Relaxed structures: Na3Ag2AuC6

In Na3Ag2AuC6, a fraction x of the Ag atoms was replaced by Cu. Every composition used one cell of 12 atoms with 2 of these sites, and the atoms and the lattice relaxed.

Na3Ag2AuC6 (C2/m), relaxed in HSE06 (our DFT code):
{"group": "C2/m", "cell": {"a": 11.853, "b": 5.349, "c": 7.526, "beta": 107.87}, "sites": [["Ag", "4i", 0.1669, 0, 0.8303], ["Au", "2d", 0, 0.5, 0.5], ["C", "4i", 0.0389, 0, 0.9609], ["C", "4i", 0.1257, 0.5, 0.3754], ["C", "4i", 0.2037, 0.5, 0.2978], ["Na", "2b", 0, 0.5, 0], ["Na", "4i", 0.1651, 0, 0.3328]]}

Na3Ag2AuC6 (C2/m), relaxed in SOGGA11 (VASP):
{"group": "C2/m", "cell": {"a": 12.123, "b": 5.777, "c": 7.885, "beta": 104.48}, "sites": [["Ag", "4i", 0.1687, 0, 0.8339], ["Au", "2d", 0, 0.5, 0.5], ["C", "4i", 0.0392, 0, 0.9623], ["C", "4i", 0.1257, 0.5, 0.3742], ["C", "4i", 0.2027, 0.5, 0.2961], ["Na", "2b", 0, 0.5, 0], ["Na", "4i", 0.1642, 0, 0.3326]]}

Na3Ag2AuC6 (C2/m), relaxed in r2SCAN+SOC (our DFT code):
{"group": "C2/m", "cell": {"a": 11.776, "b": 5.256, "c": 7.448, "beta": 108.6}, "sites": [["Ag", "4i", 0.1666, 0.5, 0.3296], ["Au", "2a", 0, 0, 0], ["C", "4i", 0.039, 0.5, 0.4605], ["C", "4i", 0.1255, 0, 0.8757], ["C", "4i", 0.204, 0, 0.7978], ["Na", "2c", 0, 0, 0.5], ["Na", "4i", 0.1653, 0.5, 0.8327]]}

Na3Ag2AuC6 (C2/m), relaxed in B3LYP (our DFT code):
{"group": "C2/m", "cell": {"a": 11.943, "b": 5.427, "c": 7.613, "beta": 107.52}, "sites": [["Ag", "4i", 0.1672, 0, 0.8309], ["Au", "2d", 0, 0.5, 0.5], ["C", "4i", 0.0387, 0, 0.9615], ["C", "4i", 0.126, 0.5, 0.3748], ["C", "4i", 0.2033, 0.5, 0.2979], ["Na", "2b", 0, 0.5, 0], ["Na", "4i", 0.1649, 0, 0.3328]]}

Na3Ag2AuC6 (C2/m), relaxed in optB88-vdW (SIESTA):
{"group": "C2/m", "cell": {"a": 11.891, "b": 5.218, "c": 7.496, "beta": 109.84}, "sites": [["Ag", "4i", 0.1665, 0.5, 0.3301], ["Au", "2a", 0, 0, 0], ["C", "4i", 0.0396, 0.5, 0.4602], ["C", "4i", 0.1254, 0, 0.8755], ["C", "4i", 0.2049, 0, 0.7967], ["Na", "2c", 0, 0, 0.5], ["Na", "4i", 0.1657, 0.5, 0.8332]]}

Na3CuAgAuC6 (Cm), relaxed in PBEsol (our DFT code):
{"group": "Cm", "cell": {"a": 11.517, "b": 5.249, "c": 7.329, "beta": 107.12}, "sites": [["Ag", "2a", 0.3275, 0, 0.1634], ["Au", "2a", 0.1717, 0.5, 0.8316], ["C", "2a", 0.0426, 0.5, 0.9579], ["C", "2a", 0.1189, 0, 0.3827], ["C", "2a", 0.1987, 0, 0.2985], ["C", "2a", 0.2998, 0.5, 0.7029], ["C", "2a", 0.3811, 0.5, 0.6215], ["C", "2a", 0.46, 0, 0.0361], ["Cu", "2a", 0.001, 0, 0.5043], ["Na", "2a", 0.0004, 0, 0.0012], ["Na", "2a", 0.1631, 0.5, 0.3372], ["Na", "2a", 0.3352, 0, 0.6626]]}

Na3CuAgAuC6 (Cm), relaxed in r2SCAN (our DFT code):
{"group": "Cm", "cell": {"a": 11.56, "b": 5.259, "c": 7.353, "beta": 107.25}, "sites": [["Ag", "2a", 0.3283, 0, 0.1652], ["Au", "2a", 0.1719, 0.5, 0.8309], ["C", "2a", 0.0427, 0.5, 0.9578], ["C", "2a", 0.1184, 0, 0.3824], ["C", "2a", 0.198, 0, 0.3002], ["C", "2a", 0.3003, 0.5, 0.7021], ["C", "2a", 0.3804, 0.5, 0.6211], ["C", "2a", 0.4613, 0, 0.0358], ["Cu", "2a", 0.0001, 0, 0.5033], ["Na", "2a", 0.0008, 0, 0.0007], ["Na", "2a", 0.1629, 0.5, 0.3373], ["Na", "2a", 0.3349, 0, 0.6631]]}

Na3CuAgAuC6 (Cm), relaxed in r2SCAN+SOC (our DFT code):
{"group": "Cm", "cell": {"a": 11.547, "b": 5.258, "c": 7.35, "beta": 107.23}, "sites": [["Ag", "2a", 0.3281, 0, 0.1645], ["Au", "2a", 0.172, 0.5, 0.831], ["C", "2a", 0.043, 0.5, 0.9575], ["C", "2a", 0.1185, 0, 0.3825], ["C", "2a", 0.198, 0, 0.2999], ["C", "2a", 0.3, 0.5, 0.7025], ["C", "2a", 0.3804, 0.5, 0.6215], ["C", "2a", 0.4614, 0, 0.0354], ["Cu", "2a", 0.0003, 0, 0.5039], ["Na", "2a", 0.0008, 0, 0.0008], ["Na", "2a", 0.1629, 0.5, 0.3374], ["Na", "2a", 0.3348, 0, 0.6631]]}

Na3CuAgAuC6 (Cm), relaxed in B3LYP (our DFT code):
{"group": "Cm", "cell": {"a": 11.727, "b": 5.425, "c": 7.509, "beta": 106.19}, "sites": [["Ag", "2a", 0.3294, 0, 0.1668], ["Au", "2a", 0.1715, 0.5, 0.8304], ["C", "2a", 0.0421, 0.5, 0.958], ["C", "2a", 0.119, 0, 0.381], ["C", "2a", 0.1979, 0, 0.3011], ["C", "2a", 0.3003, 0.5, 0.7016], ["C", "2a", 0.3792, 0.5, 0.6217], ["C", "2a", 0.4625, 0, 0.0359], ["Cu", "2a", 0.4995, 0.5, 0.5022], ["Na", "2a", 0.0014, 0, 0.0007], ["Na", "2a", 0.1634, 0.5, 0.337], ["Na", "2a", 0.3339, 0, 0.6636]]}

Na3CuAgAuC6 (Cm), relaxed in optB88-vdW (SIESTA):
{"group": "Cm", "cell": {"a": 11.684, "b": 5.218, "c": 7.381, "beta": 108.46}, "sites": [["Ag", "2a", 0.1719, 0.5, 0.8352], ["Au", "2a", 0.3284, 0, 0.1694], ["C", "2a", 0.0395, 0.5, 0.9634], ["C", "2a", 0.119, 0, 0.3793], ["C", "2a", 0.2003, 0, 0.2978], ["C", "2a", 0.3011, 0.5, 0.7006], ["C", "2a", 0.3816, 0.5, 0.6169], ["C", "2a", 0.4572, 0, 0.0426], ["Cu", "2a", 0.4991, 0.5, 0.4958], ["Na", "2a", 0.165, 0.5, 0.3366], ["Na", "2a", 0.3374, 0, 0.6628], ["Na", "2a", 0.4996, 0.5, 0.9996]]}

Na3Cu2AuC6 (C2/m), relaxed in PBEsol (our DFT code):
{"group": "C2/m", "cell": {"a": 11.315, "b": 5.249, "c": 7.233, "beta": 105.79}, "sites": [["Au", "2d", 0, 0.5, 0.5], ["C", "4i", 0.0404, 0, 0.9556], ["C", "4i", 0.1318, 0.5, 0.3698], ["C", "4i", 0.2163, 0.5, 0.2889], ["Cu", "4i", 0.1599, 0, 0.8289], ["Na", "2b", 0, 0.5, 0], ["Na", "4i", 0.1689, 0, 0.3287]]}

Na3Cu2AuC6 (C2/m), relaxed in r2SCAN (our DFT code):
{"group": "C2/m", "cell": {"a": 11.336, "b": 5.261, "c": 7.252, "beta": 105.81}, "sites": [["Au", "2d", 0, 0.5, 0.5], ["C", "4i", 0.0405, 0, 0.9567], ["C", "4i", 0.1322, 0.5, 0.3691], ["C", "4i", 0.2156, 0.5, 0.2882], ["Cu", "4i", 0.1608, 0, 0.831], ["Na", "2b", 0, 0.5, 0], ["Na", "4i", 0.1687, 0, 0.3292]]}

Na3Cu2AuC6 (C2/m), relaxed in SOGGA11 (VASP):
{"group": "C2/m", "cell": {"a": 11.723, "b": 5.724, "c": 7.654, "beta": 102.0}, "sites": [["Au", "2d", 0, 0.5, 0.5], ["C", "4i", 0.0415, 0, 0.9607], ["C", "4i", 0.1315, 0.5, 0.3678], ["C", "4i", 0.2119, 0.5, 0.2848], ["Cu", "4i", 0.1656, 0, 0.8398], ["Na", "2b", 0, 0.5, 0], ["Na", "4i", 0.1662, 0, 0.3289]]}

Na3Cu2AuC6 (C2/m), relaxed in r2SCAN+SOC (our DFT code):
{"group": "C2/m", "cell": {"a": 11.329, "b": 5.26, "c": 7.247, "beta": 105.77}, "sites": [["Au", "2d", 0, 0.5, 0.5], ["C", "4i", 0.0404, 0, 0.9565], ["C", "4i", 0.132, 0.5, 0.3695], ["C", "4i", 0.2155, 0.5, 0.2886], ["Cu", "4i", 0.1607, 0, 0.8303], ["Na", "2b", 0, 0.5, 0], ["Na", "4i", 0.1686, 0, 0.3292]]}

Na3Cu2AuC6 (C2/m), relaxed in B3LYP (our DFT code):
{"group": "C2/m", "cell": {"a": 11.499, "b": 5.424, "c": 7.416, "beta": 104.86}, "sites": [["Au", "2d", 0, 0.5, 0.5], ["C", "4i", 0.0403, 0, 0.9585], ["C", "4i", 0.1324, 0.5, 0.3687], ["C", "4i", 0.2139, 0.5, 0.2881], ["Cu", "4i", 0.1624, 0, 0.8335], ["Na", "2b", 0, 0.5, 0], ["Na", "4i", 0.1675, 0, 0.3299]]}

Na3Cu2AuC6 (C2/m), relaxed in optB88-vdW (SIESTA):
{"group": "C2/m", "cell": {"a": 11.457, "b": 5.217, "c": 7.281, "beta": 107.12}, "sites": [["Au", "2d", 0, 0.5, 0.5], ["C", "4i", 0.0408, 0, 0.956], ["C", "4i", 0.1318, 0.5, 0.3695], ["C", "4i", 0.2162, 0.5, 0.2879], ["Cu", "4i", 0.1603, 0, 0.8301], ["Na", "2b", 0, 0.5, 0], ["Na", "4i", 0.1682, 0, 0.3298]]}
